Relaxed structures from a DFT study of the As vacancy at the Ga core of the 30° Shockley partial in GaAs (F-43m)

They can include metastable forms and reference structures, such as a clean host or a free molecule. Learned potentials proposed many of the starting structures, and made any amorphous part.

The defect in the perfect supercell (As287Ga288, charge +1), relaxed in r2SCAN:
575
Lattice="20.8284 -19.6372 0 20.8284 19.6372 0 0 0 16.0337" pbc="T T T"
As 20.822 -17.192 -0.001
As 23.146 -13.912 -0.002
As 11.575 -10.642 0
As 18.517 -10.645 -0.001
Ga 13.89 -9.822 0
Ga 20.831 -9.824 -0.001
As 13.889 -7.368 0
As 20.833 -7.368 -0.001
Ga 9.261 -6.547 0
Ga 16.203 -6.548 0
Ga 23.146 -6.549 -0.001
As 9.257 -4.092 0
As 16.199 -4.093 0
As 23.141 -4.093 -0.001
Ga 4.627 -3.272 -0.001
Ga 11.571 -3.273 0
Ga 18.512 -3.273 0
Ga 25.449 -3.268 -0.001
As 4.627 -0.817 -0.001
As 11.57 -0.817 0
As 18.51 -0.818 0
As 25.444 -0.816 0.001
Ga 6.942 0.003 -0.001
Ga 13.883 0.002 0
Ga 20.822 0.001 0
Ga 27.747 0.016 0.011
As 6.945 2.46 -0.001
As 13.884 2.459 -0.001
As 20.825 2.454 0
As 27.764 2.464 0.002
Ga 16.197 3.277 0
Ga 23.137 3.276 0.001
Ga 30.078 3.276 -0.001
As 9.263 5.74 -0.001
As 16.2 5.734 -0.001
As 23.142 5.729 0
As 30.087 5.728 -0.001
Ga 18.516 6.546 -0.001
Ga 25.455 6.549 0
Ga 32.403 6.541 0
As 18.519 8.999 -0.001
As 25.459 9.002 0
Ga 20.833 9.817 0.001
Ga 27.773 9.819 0
As 20.834 12.27 -0.001
As 27.775 12.273 0
Ga 16.226 13.073 0.037
Ga 23.146 13.09 -0.001
As 23.139 15.545 -0.001
Ga 32.233 -3.153 0.316
Ga 19.673 -16.368 2.004
As 19.675 -13.914 2.003
As 26.615 -13.91 2.003
Ga 15.048 -13.099 2.002
Ga 21.99 -13.094 2.003
As 15.047 -10.644 2.003
As 21.992 -10.638 2.002
As 28.932 -10.634 2.003
Ga 10.418 -9.821 2.004
Ga 17.361 -9.824 2.003
Ga 24.307 -9.82 2.002
As 10.418 -7.366 2.004
As 17.36 -7.368 2.003
As 24.312 -7.364 2
As 31.247 -7.362 2.005
Ga 33.568 -6.58 1.992
Ga 12.732 -6.548 2.004
Ga 19.674 -6.548 2.003
Ga 26.628 -6.55 2
As 5.785 -4.091 2.003
As 12.728 -4.092 2.004
As 19.67 -4.093 2.004
As 26.606 -4.093 2.002
As 33.59 -4.114 2.045
Ga 8.1 -3.273 2.004
Ga 15.042 -3.273 2.004
Ga 21.982 -3.273 2.004
Ga 28.907 -3.258 2.031
Ga 35.907 -3.272 1.992
As 1.148 -0.822 2
As 8.099 -0.817 2.003
As 15.04 -0.817 2.004
As 21.979 -0.819 2.005
As 28.916 -0.81 2.007
As 35.872 -0.823 2.005
Ga 3.466 -0.002 2.002
Ga 10.413 0.003 2.003
Ga 17.353 0.002 2.004
Ga 24.288 0.004 2.007
Ga 31.221 0.015 2.032
Ga 38.188 -0.004 2.006
As 38.186 2.449 2.003
As 3.469 2.452 2.002
As 10.413 2.46 2.002
As 17.354 2.457 2.004
As 24.295 2.457 2.005
As 31.242 2.462 2.003
Ga 5.784 3.272 2.003
Ga 12.726 3.28 2.002
Ga 19.668 3.273 2.004
Ga 26.605 3.281 2.007
Ga 33.566 3.26 2
As 12.728 5.739 2
As 19.671 5.727 2.004
As 26.613 5.732 2.005
As 33.562 5.715 2
Ga 8.101 6.547 2.004
Ga 21.985 6.546 2.004
Ga 28.928 6.547 2.004
Ga 15.039 6.563 1.996
As 15.041 9.025 1.991
As 21.989 8.999 2.004
As 28.932 9 2.004
Ga 10.418 9.818 2.006
Ga 17.366 9.807 2.007
Ga 24.302 9.82 2.004
As 17.382 12.256 2.022
As 24.303 12.274 2.004
Ga 19.686 13.087 2.007
Ga 26.617 13.091 2.004
As 19.649 15.54 1.991
Ga 21.97 16.361 1.997
As 20.829 -17.185 4.008
Ga 23.144 -16.366 4.008
As 16.204 -13.913 4.008
As 23.145 -13.911 4.008
Ga 18.52 -13.094 4.008
Ga 25.459 -13.094 4.008
As 11.577 -10.642 4.007
As 18.52 -10.639 4.008
As 25.46 -10.638 4.008
Ga 13.891 -9.822 4.007
Ga 20.834 -9.821 4.007
Ga 27.774 -9.823 4.008
As 13.89 -7.367 4.008
As 20.835 -7.366 4.007
As 27.774 -7.366 4.009
Ga 30.085 -6.552 4.009
Ga 9.261 -6.547 4.008
Ga 16.204 -6.548 4.008
Ga 23.149 -6.548 4.006
As 9.256 -4.092 4.009
As 16.2 -4.092 4.008
As 23.142 -4.093 4.007
As 30.08 -4.094 4.013
As 37.031 -4.098 4.008
Ga 4.623 -3.274 4.005
Ga 11.57 -3.273 4.008
Ga 18.513 -3.272 4.008
Ga 25.451 -3.269 4.011
Ga 32.383 -3.261 4.037
As 4.624 -0.819 4.006
As 11.568 -0.817 4.008
As 18.509 -0.817 4.009
As 25.449 -0.816 4.009
As 32.401 -0.813 4.013
As 39.343 -0.823 4.009
Ga 0.001 -0.002 4.008
Ga 6.94 -0.001 4.007
Ga 13.882 0.003 4.007
Ga 20.822 0 4.009
Ga 27.756 0.01 4.015
Ga 34.721 0.002 4.01
As 6.941 2.454 4.007
As 13.882 2.459 4.007
As 20.825 2.454 4.008
As 27.767 2.46 4.009
As 34.718 2.452 4.009
Ga 9.255 3.273 4.008
Ga 16.195 3.279 4.005
Ga 23.137 3.275 4.009
Ga 30.08 3.277 4.012
Ga 37.035 3.271 4.008
As 9.257 5.728 4.008
As 16.196 5.737 4.003
As 23.142 5.728 4.008
As 30.088 5.728 4.007
Ga 11.571 6.546 4.008
Ga 18.515 6.541 4.009
Ga 25.455 6.549 4.009
Ga 32.406 6.54 4.006
As 11.574 9.002 4.008
As 18.52 8.993 4.011
As 25.46 9.002 4.008
Ga 13.889 9.817 4.007
Ga 20.833 9.816 4.008
Ga 27.774 9.819 4.008
As 13.893 12.273 4.008
As 20.838 12.271 4.011
As 27.775 12.273 4.008
Ga 16.211 13.084 4.009
Ga 23.149 13.091 4.009
As 23.134 15.545 4.003
Ga 18.518 16.361 4.007
Ga 19.675 -16.365 6.013
As 19.675 -13.912 6.013
As 26.615 -13.911 6.013
Ga 15.049 -13.093 6.013
Ga 21.989 -13.093 6.013
As 15.049 -10.639 6.013
As 21.989 -10.639 6.013
As 28.93 -10.638 6.013
Ga 10.42 -9.823 6.013
Ga 17.363 -9.82 6.013
Ga 24.303 -9.822 6.013
As 10.418 -7.368 6.013
As 17.363 -7.366 6.013
As 24.302 -7.366 6.013
As 31.245 -7.366 6.012
Ga 33.558 -6.556 6.011
Ga 12.732 -6.548 6.013
Ga 19.678 -6.547 6.013
Ga 26.613 -6.548 6.012
As 5.779 -4.091 6.012
As 12.728 -4.092 6.013
As 19.672 -4.092 6.013
As 26.609 -4.093 6.013
As 33.567 -4.098 6.014
Ga 8.096 -3.274 6.013
Ga 15.042 -3.272 6.013
Ga 21.984 -3.273 6.013
Ga 28.915 -3.265 6.013
Ga 35.881 -3.271 6.011
As 1.156 -0.82 6.012
As 8.096 -0.819 6.013
As 15.038 -0.816 6.013
As 21.981 -0.819 6.013
As 28.922 -0.814 6.012
As 35.874 -0.82 6.012
Ga 3.471 -0.001 6.013
Ga 10.411 0 6.013
Ga 17.351 0.005 6.012
Ga 24.29 0.004 6.013
Ga 31.231 0.01 6.013
Ga 38.191 0 6.012
As 3.471 2.453 6.013
As 10.411 2.455 6.013
As 17.351 2.461 6.012
As 24.296 2.456 6.012
As 31.243 2.459 6.013
As 38.188 2.452 6.013
Ga 5.785 3.271 6.013
Ga 12.725 3.274 6.012
Ga 19.667 3.271 6.012
Ga 26.607 3.279 6.013
Ga 33.56 3.274 6.013
As 12.728 5.729 6.012
As 19.672 5.723 6.012
As 26.614 5.731 6.012
As 33.562 5.726 6.013
Ga 8.1 6.543 6.013
Ga 15.042 6.546 6.012
Ga 21.984 6.545 6.012
Ga 28.929 6.546 6.013
As 15.046 9.001 6.012
As 21.989 8.999 6.012
As 28.933 8.999 6.013
Ga 10.415 9.814 6.012
Ga 17.362 9.813 6.012
Ga 24.302 9.82 6.012
As 17.364 12.268 6.012
As 24.306 12.274 6.012
Ga 19.679 13.088 6.012
Ga 26.619 13.092 6.013
As 19.672 15.542 6.012
Ga 21.987 16.363 6.012
As 20.829 -17.185 8.017
Ga 23.144 -16.366 8.017
As 16.204 -13.913 8.017
As 23.145 -13.911 8.017
Ga 18.52 -13.093 8.018
Ga 25.459 -13.094 8.017
As 11.577 -10.642 8.018
As 18.52 -10.639 8.018
As 25.46 -10.638 8.017
Ga 13.891 -9.822 8.018
Ga 20.834 -9.821 8.018
Ga 27.774 -9.823 8.017
As 13.89 -7.367 8.017
As 20.835 -7.365 8.019
As 27.774 -7.366 8.016
Ga 30.085 -6.552 8.015
Ga 9.261 -6.547 8.017
Ga 16.204 -6.548 8.017
Ga 23.149 -6.548 8.02
As 9.256 -4.092 8.016
As 16.2 -4.092 8.017
As 23.142 -4.093 8.018
As 30.08 -4.094 8.011
As 37.032 -4.099 8.014
Ga 4.623 -3.274 8.019
Ga 11.57 -3.273 8.017
Ga 18.513 -3.272 8.017
Ga 25.451 -3.269 8.014
Ga 32.383 -3.261 7.991
As 4.624 -0.819 8.019
As 11.568 -0.817 8.017
As 18.509 -0.817 8.016
As 25.449 -0.816 8.016
As 32.401 -0.813 8.012
As 39.343 -0.823 8.016
Ga 0.001 -0.002 8.017
Ga 6.94 -0.001 8.018
Ga 13.882 0.003 8.018
Ga 20.822 0 8.016
Ga 27.756 0.01 8.009
Ga 34.72 0.002 8.015
As 6.941 2.454 8.018
As 13.882 2.459 8.018
As 20.825 2.454 8.017
As 27.767 2.46 8.016
As 34.718 2.452 8.016
Ga 9.255 3.273 8.017
Ga 16.195 3.279 8.019
Ga 23.137 3.275 8.016
Ga 30.08 3.276 8.014
Ga 37.035 3.272 8.017
As 9.257 5.728 8.017
As 16.196 5.737 8.021
As 23.142 5.728 8.016
As 30.088 5.728 8.018
Ga 11.571 6.546 8.017
Ga 18.515 6.541 8.015
Ga 25.455 6.549 8.016
Ga 32.406 6.54 8.019
As 11.574 9.002 8.016
As 18.52 8.993 8.013
As 25.46 9.002 8.016
Ga 13.889 9.816 8.017
Ga 20.833 9.816 8.016
Ga 27.774 9.818 8.017
As 13.894 12.272 8.014
As 20.838 12.271 8.013
As 27.775 12.273 8.017
Ga 16.212 13.083 8.015
Ga 23.15 13.091 8.015
As 23.134 15.545 8.022
Ga 18.518 16.361 8.017
Ga 19.673 -16.368 10.021
As 19.675 -13.914 10.022
As 26.615 -13.91 10.022
Ga 15.048 -13.099 10.023
Ga 21.99 -13.094 10.022
As 15.047 -10.644 10.023
As 21.992 -10.638 10.023
As 28.932 -10.635 10.022
Ga 10.419 -9.821 10.021
Ga 17.361 -9.824 10.022
Ga 24.307 -9.82 10.023
As 10.418 -7.367 10.021
As 17.361 -7.368 10.022
As 24.311 -7.364 10.025
As 31.246 -7.362 10.019
Ga 33.568 -6.583 10.029
Ga 12.732 -6.548 10.021
Ga 19.674 -6.548 10.022
Ga 26.628 -6.55 10.025
As 5.784 -4.091 10.021
As 12.728 -4.092 10.021
As 19.671 -4.093 10.021
As 26.607 -4.093 10.023
As 33.592 -4.116 9.982
Ga 8.099 -3.273 10.021
Ga 15.042 -3.273 10.021
Ga 21.983 -3.273 10.022
Ga 28.907 -3.258 9.995
Ga 35.91 -3.271 10.029
As 1.148 -0.822 10.025
As 8.098 -0.817 10.022
As 15.04 -0.817 10.021
As 21.979 -0.819 10.021
As 28.915 -0.81 10.018
As 35.871 -0.823 10.019
Ga 3.466 -0.002 10.023
Ga 10.413 0.003 10.022
Ga 17.352 0.002 10.021
Ga 24.288 0.004 10.018
Ga 31.221 0.014 9.995
Ga 38.188 -0.004 10.019
As 38.186 2.449 10.022
As 3.468 2.452 10.023
As 10.413 2.46 10.023
As 17.354 2.458 10.021
As 24.295 2.457 10.02
As 31.243 2.461 10.024
Ga 5.784 3.272 10.022
Ga 12.726 3.28 10.023
Ga 19.668 3.273 10.021
Ga 26.605 3.281 10.018
Ga 33.566 3.26 10.025
As 12.728 5.739 10.025
As 19.671 5.727 10.021
As 26.613 5.732 10.02
As 33.562 5.715 10.025
Ga 8.101 6.547 10.021
Ga 21.985 6.546 10.02
Ga 28.928 6.547 10.021
Ga 15.039 6.562 10.027
As 15.041 9.025 10.033
As 21.989 8.999 10.02
As 28.932 9 10.021
Ga 10.417 9.818 10.019
Ga 17.366 9.807 10.017
Ga 24.303 9.82 10.02
As 17.383 12.256 10.002
As 24.303 12.273 10.021
Ga 19.687 13.087 10.017
Ga 26.617 13.091 10.021
As 19.649 15.54 10.033
Ga 21.97 16.361 10.028
Ga 32.235 -3.157 11.714
As 20.822 -17.192 12.027
Ga 23.14 -16.368 12.028
As 16.201 -13.924 12.028
As 23.146 -13.912 12.027
Ga 18.515 -13.101 12.027
Ga 25.462 -13.09 12.028
As 11.576 -10.642 12.026
As 18.517 -10.645 12.027
As 25.468 -10.634 12.028
Ga 13.89 -9.822 12.025
Ga 20.831 -9.824 12.026
Ga 27.784 -9.815 12.031
As 13.889 -7.368 12.025
As 20.833 -7.368 12.026
As 27.796 -7.358 12.033
Ga 9.261 -6.547 12.025
Ga 16.203 -6.548 12.025
Ga 23.146 -6.549 12.026
As 9.257 -4.092 12.025
As 16.199 -4.093 12.025
As 23.141 -4.094 12.026
As 30.051 -4.106 12.035
Ga 4.627 -3.273 12.025
Ga 11.571 -3.273 12.025
Ga 18.512 -3.273 12.025
Ga 25.45 -3.268 12.027
As 4.627 -0.818 12.026
As 11.57 -0.817 12.025
As 18.51 -0.818 12.025
As 25.444 -0.816 12.024
As 32.402 -0.782 12.036
As 39.324 -0.836 12.028
Ga 6.942 0.003 12.026
Ga 13.883 0.002 12.025
Ga 20.822 0.001 12.025
Ga 27.747 0.016 12.014
As 34.717 2.428 12.033
As 6.944 2.459 12.026
As 13.884 2.459 12.025
As 20.825 2.454 12.025
As 27.764 2.464 12.024
Ga 9.258 3.28 12.027
Ga 16.197 3.277 12.025
Ga 23.137 3.276 12.024
Ga 30.078 3.276 12.027
Ga 37.029 3.257 12.031
As 9.263 5.74 12.026
As 16.2 5.734 12.025
As 23.142 5.729 12.025
As 30.087 5.728 12.026
Ga 18.516 6.546 12.026
Ga 25.455 6.549 12.025
Ga 32.403 6.541 12.026
Ga 11.574 6.561 12.03
As 11.581 9.026 12.028
As 18.519 8.999 12.025
As 25.459 9.002 12.025
Ga 20.833 9.817 12.024
Ga 27.773 9.819 12.025
Ga 13.885 9.853 12.047
As 20.834 12.27 12.025
As 27.775 12.273 12.025
Ga 16.228 13.072 11.987
Ga 23.146 13.09 12.026
As 23.139 15.544 12.025
Ga 18.483 16.353 12.047
Ga 20.817 19.629 12.03
Ga 30.124 -6.57 12.051
As 36.983 -4.122 12.054
Ga 34.75 -0.029 12.05
As 13.9 12.327 12.054
Ga 19.645 -16.404 14.029
As 19.66 -13.939 14.029
As 26.635 -13.888 14.029
Ga 15.046 -13.098 14.03
Ga 21.978 -13.107 14.029
As 15.046 -10.644 14.029
As 21.986 -10.648 14.029
As 28.983 -10.579 14.029
Ga 10.418 -9.821 14.029
Ga 17.361 -9.824 14.029
Ga 24.302 -9.825 14.029
Ga 31.312 -9.714 14.029
As 10.418 -7.367 14.029
As 17.36 -7.368 14.029
As 24.306 -7.368 14.03
As 31.424 -7.203 14.029
Ga 26.621 -6.552 14.03
Ga 12.732 -6.548 14.029
Ga 19.674 -6.548 14.029
Ga 33.78 -6.103 14.026
As 5.784 -4.091 14.029
As 12.729 -4.092 14.029
As 19.67 -4.093 14.029
As 26.611 -4.094 14.03
Ga 35.528 -3.629 14.025
Ga 8.1 -3.273 14.029
Ga 15.042 -3.273 14.029
Ga 21.982 -3.273 14.029
Ga 28.903 -3.233 14.029
As 35.78 -1.043 14.029
As 1.155 -0.82 14.029
As 8.099 -0.817 14.029
As 15.04 -0.817 14.029
As 21.979 -0.819 14.029
As 28.895 -0.797 14.029
Ga 38.111 -0.101 14.029
Ga 3.472 0.004 14.029
Ga 10.413 0.002 14.029
Ga 17.353 0.002 14.029
Ga 24.288 0.005 14.029
Ga 31.195 0.008 14.03
As 38.15 2.382 14.03
As 3.478 2.461 14.029
As 10.414 2.459 14.029
As 17.354 2.458 14.029
As 24.294 2.457 14.029
As 31.242 2.456 14.03
Ga 5.795 3.287 14.029
Ga 12.728 3.278 14.029
Ga 19.668 3.273 14.029
Ga 26.604 3.279 14.029
Ga 33.564 3.264 14.03
As 12.731 5.736 14.029
As 19.672 5.727 14.029
As 26.613 5.731 14.029
As 33.559 5.718 14.03
Ga 21.985 6.546 14.029
Ga 28.927 6.547 14.03
Ga 8.126 6.585 14.029
Ga 15.044 6.553 14.029
As 15.053 9.012 14.029
As 21.988 9 14.029
As 28.931 9 14.029
Ga 17.369 9.826 14.029
Ga 24.302 9.819 14.029
As 17.355 12.276 14.029
As 24.304 12.273 14.029
Ga 19.67 13.08 14.029
Ga 26.618 13.091 14.029
As 19.666 15.535 14.029
Ga 21.983 16.363 14.029
Ga 23.14 -16.368 16.031
As 16.201 -13.924 16.031
Ga 18.515 -13.101 16.032
Ga 25.462 -13.09 16.031
As 25.468 -10.634 16.031
Ga 27.784 -9.814 16.028
As 27.797 -7.358 16.026
Ga 30.126 -6.569 16.008
As 30.051 -4.105 16.025
As 36.98 -4.121 16
As 32.4 -0.78 16.026
As 39.324 -0.836 16.03
Ga 34.749 -0.031 16.008
As 34.717 2.427 16.026
Ga 9.258 3.281 16.032
Ga 37.029 3.257 16.028
Ga 11.574 6.561 16.028
As 11.581 9.026 16.03
Ga 13.885 9.854 16.01
As 13.899 12.329 16.001
Ga 18.482 16.353 16.01
Ga 20.817 19.629 16.028
